Relaxed crystal structures

CrTiNbO6 (P-421m), relaxed in r2SCAN:
{"group": "P-42_1m", "cell": {"a": 4.635, "c": 8.963}, "sites": [["Nb", "2c", 0, 0.5, 0.7588], ["Cr", "2c", 0, 0.5, 0.0846], ["Ti", "2c", 0, 0.5, 0.416], ["O", "4e", 0.306, 0.806, 0.7464], ["O", "4e", 0.3006, 0.8006, 0.0854], ["O", "4e", 0.3038, 0.8038, 0.4191]]}

PdCrNbO6 (P-421m), relaxed in r2SCAN:
{"group": "P-42_1m", "cell": {"a": 4.613, "c": 9.122}, "sites": [["Nb", "2c", 0, 0.5, 0.7617], ["Cr", "2c", 0, 0.5, 0.0838], ["Pd", "2c", 0, 0.5, 0.417], ["O", "4e", 0.3073, 0.8073, 0.7533], ["O", "4e", 0.3011, 0.8011, 0.0842], ["O", "4e", 0.3056, 0.8056, 0.4121]]}

PtCrNbO6 (P312), relaxed in r2SCAN:
{"group": "P312", "cell": {"a": 5.008, "c": 4.394}, "sites": [["Nb", "1a", 0, 0, 0], ["Cr", "1d", "1/3", "2/3", 0.5], ["Pt", "1f", "2/3", "1/3", 0.5], ["O", "6l", 0.3284, -0.0057, 0.2553]]}

CrUTiO6 (P312), relaxed in r2SCAN:
{"group": "P312", "cell": {"a": 5.028, "c": 4.742}, "sites": [["U", "1a", 0, 0, 0], ["Cr", "1d", "1/3", "2/3", 0.5], ["Ti", "1f", "2/3", "1/3", 0.5], ["O", "6l", 0.3492, 0.002, 0.2722]]}

MnCrNbO6 (P312), relaxed in r2SCAN:
{"group": "P312", "cell": {"a": 4.844, "c": 4.427}, "sites": [["Nb", "1a", 0, 0, 0], ["Cr", "1d", "1/3", "2/3", 0.5], ["Mn", "1f", "2/3", "1/3", 0.5], ["O", "6l", 0.3412, 0.0106, 0.261]]}

MnCrNbO6 (P42nm), relaxed in r2SCAN:
{"group": "P4_2nm", "cell": {"a": 4.571, "c": 8.848}, "sites": [["Nb", "2a", 0, 0, 0], ["Cr", "2a", 0, 0, 0.3307], ["Mn", "2a", 0, 0, 0.6636], ["O", "4c", 0.3099, 0.3099, 0.0011], ["O", "4c", 0.3063, 0.3063, 0.3243], ["O", "4c", 0.2954, 0.2954, 0.6611]]}

MnCrNbO6 (P312), relaxed in r2SCAN:
{"group": "P312", "cell": {"a": 4.936, "c": 4.334}, "sites": [["Cr", "1a", 0, 0, 0], ["Nb", "1d", "1/3", "2/3", 0.5], ["Mn", "1f", "2/3", "1/3", 0.5], ["O", "6l", 0.3439, 0.0109, 0.2584]]}

CrTiNbO6 (P312), relaxed in r2SCAN:
{"group": "P312", "cell": {"a": 4.93, "c": 4.443}, "sites": [["Nb", "1a", 0, 0, 0], ["Cr", "1d", "1/3", "2/3", 0.5], ["Ti", "1f", "2/3", "1/3", 0.5], ["O", "6l", 0.3329, 0.0023, 0.2589]]}

FeCrWO6 (P312), relaxed in r2SCANh:
{"group": "P312", "cell": {"a": 4.89, "c": 4.363}, "sites": [["W", "1a", 0, 0, 0], ["Cr", "1d", "1/3", "2/3", 0.5], ["Fe", "1f", "2/3", "1/3", 0.5], ["O", "6l", 0.3186, -0.0057, 0.2513]]}

CoCrWO6 (P312), relaxed in r2SCAN:
{"group": "P312", "cell": {"a": 4.812, "c": 4.3}, "sites": [["W", "1a", 0, 0, 0], ["Cr", "1d", "1/3", "2/3", 0.5], ["Co", "1f", "2/3", "1/3", 0.5], ["O", "6l", 0.3331, 0.0079, 0.2551]]}

CrTiTaO6 (P312), relaxed in r2SCAN:
{"group": "P312", "cell": {"a": 4.927, "c": 4.443}, "sites": [["Ta", "1a", 0, 0, 0], ["Cr", "1d", "1/3", "2/3", 0.5], ["Ti", "1f", "2/3", "1/3", 0.5], ["O", "6l", 0.3327, 0.0028, 0.2584]]}

CrTiNbO6 (P312), relaxed in r2SCANh:
{"group": "P312", "cell": {"a": 4.923, "c": 4.422}, "sites": [["Nb", "1a", 0, 0, 0], ["Cr", "1d", "1/3", "2/3", 0.5], ["Ti", "1f", "2/3", "1/3", 0.5], ["O", "6l", 0.3331, 0.0034, 0.2589]]}
